Relaxed crystal structures

Sr6WO6F6 (R-3), relaxed in r2SCAN+rVV10:
{"group": "R-3", "cell": {"a": 10.24, "c": 9.926}, "sites": [["W", "3a", 0, 0, 0], ["Sr", "18f", 0.1264, 0.3972, 0.005], ["O", "18f", 0.1757, 0.0409, 0.1064], ["F", "18f", 0.1514, 0.4388, 0.2577]]}

Ba6WO6F6 (R-3), relaxed in r2SCAN+rVV10:
{"group": "R-3", "cell": {"a": 10.797, "c": 10.547}, "sites": [["W", "3a", 0, 0, 0], ["Ba", "18f", 0.131, 0.3972, 0.0015], ["O", "18f", 0.1666, 0.0387, 0.1016], ["F", "18f", 0.1536, 0.4346, 0.2534]]}

Rb4CdW2O6F6 (R-3m), relaxed in r2SCAN+rVV10:
{"group": "R-3m", "cell": {"a": 5.978, "c": 31.078}, "sites": [["Cd", "3a", 0, 0, 0], ["W", "6c", 0, 0, 0.247], ["Rb", "6c", 0, 0, 0.1326], ["Rb", "6c", 0, 0, 0.3775], ["F", "18h", 0.368, 0.184, 0.0374], ["O", "18h", 0.5152, 0.4848, 0.1115]]}

Rb4Cd2WO2F10 (Pm), relaxed in r2SCAN+rVV10:
{"group": "Pm", "cell": {"a": 6.126, "b": 8.719, "c": 6.211, "beta": 90.03}, "sites": [["W", "1a", -0.0019, 0, 0.0267], ["O", "1a", 0.2164, 0, 0.2044], ["O", "1a", 0.7764, 0, 0.1999], ["F", "1a", 0.2054, 0, 0.7764], ["F", "1a", 0.7955, 0, 0.7727], ["F", "2c", -0.0013, 0.2234, 0.9866], ["Cd", "1b", 0.0042, 0.5, -0.0025], ["Cd", "1b", 0.5031, 0.5, 0.4901], ["F", "2c", 0.5021, 0.2601, 0.5049], ["F", "1b", 0.2985, 0.5, 0.1835], ["F", "1b", 0.814, 0.5, 0.2856], ["F", "1b", 0.7214, 0.5, 0.7951], ["F", "1b", 0.2019, 0.5, 0.712], ["Rb", "2c", 0.4978, 0.2397, -0.0309], ["Rb", "2c", -0.002, 0.2398, 0.5063]]}

Ca5YWO7F5 (P1), relaxed in r2SCAN+rVV10:
{"group": "P1", "cell": {"a": 6.394, "b": 6.454, "c": 6.455, "alpha": 99.05, "beta": 98.05, "gamma": 98.32}, "sites": [["W", "1a", -0.0002, 0.002, 0.0035], ["Ca", "1a", 0.1393, 0.2938, 0.6198], ["Ca", "1a", 0.6127, 0.1314, 0.2844], ["Ca", "1a", 0.2844, 0.6036, 0.1222], ["Ca", "1a", 0.8695, 0.7172, 0.3887], ["Y", "1a", 0.388, 0.8548, 0.7273], ["Ca", "1a", 0.7018, 0.4014, 0.8653], ["O", "1a", 0.2995, 0.9684, 0.0653], ["O", "1a", 0.0644, 0.2901, 0.9713], ["O", "1a", 0.9693, 0.0723, 0.2939], ["O", "1a", 0.7019, 0.0276, 0.9222], ["O", "1a", 0.929, 0.709, 0.0319], ["O", "1a", 0.0444, 0.9263, 0.7055], ["O", "1a", 0.4072, 0.5605, 0.8159], ["F", "1a", 0.8211, 0.412, 0.5565], ["F", "1a", 0.5559, 0.8199, 0.4191], ["F", "1a", 0.5924, 0.443, 0.1899], ["F", "1a", 0.1793, 0.5948, 0.4382], ["F", "1a", 0.4425, 0.1657, 0.5834]]}

Ca5YWO5NF6 (P1), relaxed in r2SCAN+rVV10:
{"group": "P1", "cell": {"a": 6.54, "b": 6.419, "c": 6.401, "alpha": 98.37, "beta": 97.72, "gamma": 98.69}, "sites": [["W", "1a", -0.0288, 0.0022, -0.0054], ["Ca", "1a", 0.1215, 0.2786, 0.6087], ["Ca", "1a", 0.6008, 0.126, 0.2785], ["Ca", "1a", 0.2807, 0.6083, 0.1362], ["Ca", "1a", 0.8678, 0.7226, 0.3918], ["Y", "1a", 0.3769, 0.8732, 0.7334], ["Ca", "1a", 0.7255, 0.4003, 0.8737], ["O", "1a", 0.3123, 0.9487, 0.0588], ["O", "1a", 0.0759, 0.294, 0.9685], ["O", "1a", 0.9592, 0.0726, 0.2944], ["N", "1a", 0.7049, 0.024, 0.909], ["O", "1a", 0.9393, 0.7051, 0.0392], ["O", "1a", 0.0479, 0.931, 0.7007], ["F", "1a", 0.4135, 0.5546, 0.8153], ["F", "1a", 0.8157, 0.412, 0.554], ["F", "1a", 0.5546, 0.8177, 0.4291], ["F", "1a", 0.5882, 0.4481, 0.1821], ["F", "1a", 0.1803, 0.5949, 0.4565], ["F", "1a", 0.4335, 0.1775, 0.5884]]}

Ca4Y2WO8F4 (P-1), relaxed in r2SCAN+rVV10:
{"group": "P-1", "cell": {"a": 6.339, "b": 6.415, "c": 6.531, "alpha": 99.16, "beta": 98.86, "gamma": 97.29}, "sites": [["W", "1a", 0, 0, 0], ["Ca", "2i", 0.138, 0.2869, 0.6124], ["Ca", "2i", 0.6111, 0.1431, 0.2868], ["Y", "2i", 0.3024, 0.6021, 0.1179], ["O", "2i", 0.2962, 0.9572, 0.0712], ["O", "2i", 0.0703, 0.298, 0.9769], ["O", "2i", 0.9697, 0.0678, 0.2909], ["O", "2i", 0.4065, 0.5512, 0.8165], ["F", "2i", 0.8255, 0.421, 0.5779], ["F", "2i", 0.5456, 0.825, 0.4069]]}

Ca5CdWO6F6 (P1), relaxed in r2SCAN:
{"group": "P1", "cell": {"a": 6.429, "b": 6.44, "c": 6.465, "alpha": 98.2, "beta": 98.85, "gamma": 98.35}, "sites": [["W", "1a", -0.001, 0.0007, 0.0049], ["Ca", "1a", 0.1323, 0.2792, 0.6126], ["Ca", "1a", 0.6085, 0.1318, 0.2845], ["Ca", "1a", 0.2814, 0.6111, 0.13], ["Ca", "1a", 0.8732, 0.7184, 0.3951], ["Cd", "1a", 0.3889, 0.8746, 0.7236], ["Ca", "1a", 0.7174, 0.3913, 0.8678], ["O", "1a", 0.2914, 0.9711, 0.0819], ["O", "1a", 0.0651, 0.2933, 0.9667], ["O", "1a", 0.9637, 0.0725, 0.2923], ["O", "1a", 0.7021, 0.0267, 0.9181], ["O", "1a", 0.9271, 0.7073, 0.0336], ["O", "1a", 0.0462, 0.929, 0.7081], ["F", "1a", 0.4083, 0.5546, 0.819], ["F", "1a", 0.8218, 0.412, 0.5565], ["F", "1a", 0.5572, 0.819, 0.4121], ["F", "1a", 0.5901, 0.444, 0.1786], ["F", "1a", 0.181, 0.5802, 0.4395], ["F", "1a", 0.4481, 0.1864, 0.5825]]}

Ca11CdW2O12F12 (P1), relaxed in r2SCAN+rVV10:
{"group": "P1", "cell": {"a": 6.417, "b": 8.408, "c": 9.722, "alpha": 89.9, "beta": 90.16, "gamma": 103.03}, "sites": [["W", "1a", -0.001, 0.0031, 0.0018], ["W", "1a", -0.0003, 0.4998, 0.4997], ["Cd", "1a", 0.3896, 0.7992, 0.9234], ["Ca", "1a", 0.1304, 0.4481, 0.1644], ["Ca", "1a", 0.1324, 0.9441, 0.6661], ["Ca", "1a", 0.6085, 0.2097, 0.0763], ["Ca", "1a", 0.6105, 0.7048, 0.5751], ["Ca", "1a", 0.2812, 0.3707, 0.7603], ["Ca", "1a", 0.2817, 0.8706, 0.2585], ["Ca", "1a", 0.8728, 0.5568, 0.8362], ["Ca", "1a", 0.8691, 0.0537, 0.3372], ["Ca", "1a", 0.3888, 0.2935, 0.4247], ["Ca", "1a", 0.7176, 0.6303, 0.2393], ["Ca", "1a", 0.7175, 0.1287, 0.7385], ["O", "1a", 0.2918, 0.0281, 0.0556], ["O", "1a", 0.065, 0.1298, 0.8361], ["O", "1a", 0.963, 0.1835, 0.1101], ["O", "1a", 0.7016, 0.9733, 0.9462], ["O", "1a", 0.9273, 0.8701, 0.1635], ["O", "1a", 0.0467, 0.8182, 0.8901], ["O", "1a", 0.2946, 0.5177, 0.5514], ["O", "1a", 0.071, 0.6316, 0.336], ["O", "1a", 0.9675, 0.6822, 0.6117], ["O", "1a", 0.7049, 0.4807, 0.4471], ["O", "1a", 0.9283, 0.3692, 0.6632], ["O", "1a", 0.0318, 0.3174, 0.387], ["F", "1a", 0.4112, 0.6869, 0.1305], ["F", "1a", 0.4099, 0.1867, 0.6329], ["F", "1a", 0.818, 0.4844, 0.0716], ["F", "1a", 0.8226, 0.9838, 0.571], ["F", "1a", 0.5552, 0.6155, 0.7968], ["F", "1a", 0.5563, 0.1166, 0.2966], ["F", "1a", 0.5893, 0.3119, 0.8673], ["F", "1a", 0.5874, 0.8128, 0.3673], ["F", "1a", 0.1795, 0.5103, 0.9303], ["F", "1a", 0.182, 0.0158, 0.4277], ["F", "1a", 0.4438, 0.3848, 0.2038], ["F", "1a", 0.4492, 0.8837, 0.6968]]}

Ca5MgWO6F6 (P1), relaxed in r2SCAN:
{"group": "P1", "cell": {"a": 6.32, "b": 6.391, "c": 6.378, "alpha": 97.82, "beta": 96.91, "gamma": 98.2}, "sites": [["W", "1a", 0.0014, -0.0024, -0.0049], ["Ca", "1a", 0.1317, 0.2808, 0.603], ["Ca", "1a", 0.6045, 0.1272, 0.2938], ["Ca", "1a", 0.2806, 0.6117, 0.1239], ["Ca", "1a", 0.872, 0.7201, 0.4021], ["Mg", "1a", 0.4063, 0.8926, 0.7488], ["Ca", "1a", 0.7175, 0.3946, 0.8746], ["O", "1a", 0.3044, 0.9695, 0.0698], ["O", "1a", 0.0689, 0.2928, 0.9568], ["O", "1a", 0.9632, 0.0695, 0.2904], ["O", "1a", 0.7061, 0.02, 0.9128], ["O", "1a", 0.9307, 0.705, 0.0362], ["O", "1a", 0.067, 0.9207, 0.707], ["F", "1a", 0.4163, 0.5931, 0.8046], ["F", "1a", 0.8089, 0.4065, 0.5545], ["F", "1a", 0.5472, 0.8206, 0.4434], ["F", "1a", 0.5805, 0.4433, 0.1829], ["F", "1a", 0.1661, 0.5607, 0.423], ["F", "1a", 0.4464, 0.1697, 0.619]]}

Rb4NaTiWO3F9 (Pm), relaxed in r2SCAN:
{"group": "Pm", "cell": {"a": 6.015, "b": 5.996, "c": 8.743, "beta": 89.91}, "sites": [["W", "1a", 0.0273, 0, 0.0005], ["O", "2c", 0.2089, 0.2246, 0.0005], ["F", "2c", 0.7676, 0.2097, -0.0009], ["F", "1a", 0.9877, 0, 0.2234], ["F", "1a", 0.9912, 0, 0.7765], ["Na", "1a", -0.0044, 0, 0.4988], ["Ti", "1b", 0.4919, 0.5, 0.5148], ["O", "1b", 0.4902, 0.5, 0.707], ["F", "1b", 0.5002, 0.5, 0.2841], ["F", "2c", 0.2612, 0.2676, 0.493], ["F", "2c", 0.7259, 0.2671, 0.4973], ["Rb", "1a", 0.504, 0, 0.2487], ["Rb", "1a", 0.5054, 0, 0.7554], ["Rb", "1b", 0.9865, 0.5, 0.2482], ["Rb", "1b", 0.9862, 0.5, 0.7565]]}

Cs4KTiWO3F9 (Pm), relaxed in r2SCAN:
{"group": "Pm", "cell": {"a": 6.405, "b": 6.379, "c": 9.257, "beta": 89.93}, "sites": [["W", "1a", 0.0241, 0, 0.0006], ["O", "2c", 0.1951, 0.2113, 0.0003], ["F", "2c", 0.7796, 0.198, -0.0006], ["F", "1a", 0.9863, 0, 0.2103], ["F", "1a", 0.9885, 0, 0.7902], ["K", "1a", 0.9965, 0, 0.5001], ["Ti", "1b", 0.4935, 0.5, 0.5151], ["O", "1b", 0.4908, 0.5, 0.6973], ["F", "1b", 0.5018, 0.5, 0.2945], ["F", "2c", 0.2775, 0.2827, 0.493], ["F", "2c", 0.7117, 0.282, 0.4978], ["Cs", "1a", 0.5018, 0, 0.2483], ["Cs", "1a", 0.5027, 0, 0.7562], ["Cs", "1b", 0.9873, 0.5, 0.2478], ["Cs", "1b", 0.9878, 0.5, 0.7569]]}

Cs4KVWO4F8 (Pmm2), relaxed in r2SCAN:
{"group": "Pmm2", "cell": {"a": 6.359, "b": 9.082, "c": 6.47}, "sites": [["W", "1a", 0, 0, 0.0302], ["O", "2e", 0.2121, 0, 0.1992], ["F", "2e", 0.1989, 0, 0.7867], ["F", "2g", 0, 0.2132, 0.9917], ["K", "1b", 0, 0.5, -0.0045], ["V", "1d", 0.5, 0.5, 0.4563], ["O", "2f", 0.2962, 0.5, 0.2969], ["F", "2f", 0.2873, 0.5, 0.7138], ["F", "2h", 0.5, 0.2982, 0.5102], ["Cs", "2g", 0, 0.2533, 0.509], ["Cs", "2h", 0.5, 0.2531, 0.9706]]}

Rb4NaVWO4F8 (Pmm2), no spin, relaxed in r2SCAN+rVV10:
{"group": "Pmm2", "cell": {"a": 5.933, "b": 8.429, "c": 6.034}, "sites": [["W", "1a", 0, 0, 0.0352], ["O", "2e", 0.2272, 0, 0.2159], ["F", "2e", 0.2122, 0, 0.7744], ["F", "2g", 0, 0.2299, 0.9942], ["Na", "1b", 0, 0.5, 0.9908], ["V", "1d", 0.5, 0.5, 0.4473], ["O", "2f", 0.2814, 0.5, 0.2765], ["F", "2f", 0.272, 0.5, 0.7247], ["F", "2h", 0.5, 0.2844, 0.5064], ["Rb", "2g", 0, 0.2544, 0.5122], ["Rb", "2h", 0.5, 0.2537, 0.9685]]}

Rb4NaVWO4F8 (Pmm2), relaxed in r2SCAN+rVV10:
{"group": "Pmm2", "cell": {"a": 5.934, "b": 8.429, "c": 6.034}, "sites": [["W", "1a", 0, 0, 0.0355], ["O", "2e", 0.2271, 0, 0.2162], ["F", "2e", 0.2122, 0, 0.7747], ["F", "2g", 0, 0.2299, 0.9943], ["Na", "1b", 0, 0.5, 0.9908], ["V", "1d", 0.5, 0.5, 0.4472], ["O", "2f", 0.2815, 0.5, 0.2764], ["F", "2f", 0.272, 0.5, 0.7247], ["F", "2h", 0.5, 0.2844, 0.5064], ["Rb", "2g", 0, 0.2542, 0.5123], ["Rb", "2h", 0.5, 0.2534, 0.968]]}

Rb4NaVWO4F8 (Cm), relaxed in r2SCAN+rVV10:
{"group": "Cm", "cell": {"a": 10.238, "b": 5.929, "c": 10.227, "beta": 110.04}, "sites": [["Na", "2a", -0.0048, 0, -0.0083], ["W", "2a", 0.4122, 0, 0.2745], ["O", "4b", 0.3727, 0.2277, 0.3604], ["F", "4b", 0.4571, 0.2207, 0.1392], ["F", "2a", 0.6089, 0, 0.363], ["F", "2a", 0.2301, 0, 0.1281], ["V", "2a", 0.5867, 0, 0.7276], ["O", "4b", 0.6206, 0.217, 0.645], ["F", "4b", 0.5436, 0.2238, 0.8678], ["F", "2a", 0.3931, 0, 0.644], ["F", "2a", 0.7687, 0, 0.8713], ["Rb", "2a", 0.6996, 0, 0.112], ["Rb", "2a", 0.291, 0, 0.8661], ["Rb", "2a", 0.1378, 0, 0.4289], ["Rb", "2a", 0.877, 0, 0.6194]]}

Rb4NaVWO4F8 (P21/m), relaxed in r2SCAN+rVV10:
{"group": "P2_1/m", "cell": {"a": 10.28, "b": 5.927, "c": 10.17, "beta": 110.2}, "sites": [["Na", "2e", 0.7406, 0.75, 0.0028], ["W", "2e", 0.1629, 0.75, 0.2675], ["O", "4f", 0.1256, 0.9777, 0.3552], ["F", "4f", 0.2061, 0.9705, 0.1314], ["F", "2e", 0.3592, 0.75, 0.3556], ["F", "2e", 0.9805, 0.75, 0.1209], ["V", "2e", 0.3385, 0.75, 0.7194], ["O", "4f", 0.3736, 0.9673, 0.6373], ["F", "4f", 0.2934, 0.9752, 0.8602], ["F", "2e", 0.1454, 0.75, 0.6347], ["F", "2e", 0.5193, 0.75, 0.8644], ["Rb", "2e", 0.4666, 0.75, 0.1194], ["Rb", "2e", 0.0604, 0.75, 0.8678], ["Rb", "2e", 0.8705, 0.75, 0.4001], ["Rb", "2e", 0.6124, 0.75, 0.5935]]}
